Relaxed crystal structures

ZnAlSbTe (R3m), relaxed in HSE06:
{"group": "R3m", "cell": {"a": 4.354, "c": 21.332}, "sites": [["Zn", "3a", 0, 0, 0], ["Al", "3a", 0, 0, 0.4969], ["Sb", "3a", 0, 0, 0.1233], ["Te", "3a", 0, 0, 0.6218]]}

Cd4ZnTe5 (R3m), relaxed in HSE06:
{"group": "R3m", "cell": {"a": 4.578, "c": 56.283}, "sites": [["Cd", "3a", 0, 0, 0], ["Cd", "3a", 0, 0, 0.1972], ["Cd", "3a", 0, 0, 0.4013], ["Cd", "3a", 0, 0, 0.5986], ["Zn", "3a", 0, 0, 0.7996], ["Te", "3a", 0, 0, 0.1467], ["Te", "3a", 0, 0, 0.351], ["Te", "3a", 0, 0, 0.5483], ["Te", "3a", 0, 0, 0.7523], ["Te", "3a", 0, 0, 0.9497]]}

Cd4ZnTe5 (I-4), relaxed in HSE06:
{"group": "I-4", "cell": {"a": 10.237, "c": 6.48}, "sites": [["Zn", "2a", 0, 0, 0], ["Cd", "8g", 0.3992, 0.2034, 0], ["Te", "2c", 0, 0.5, 0.25], ["Te", "8g", 0.1921, 0.0947, 0.2365]]}
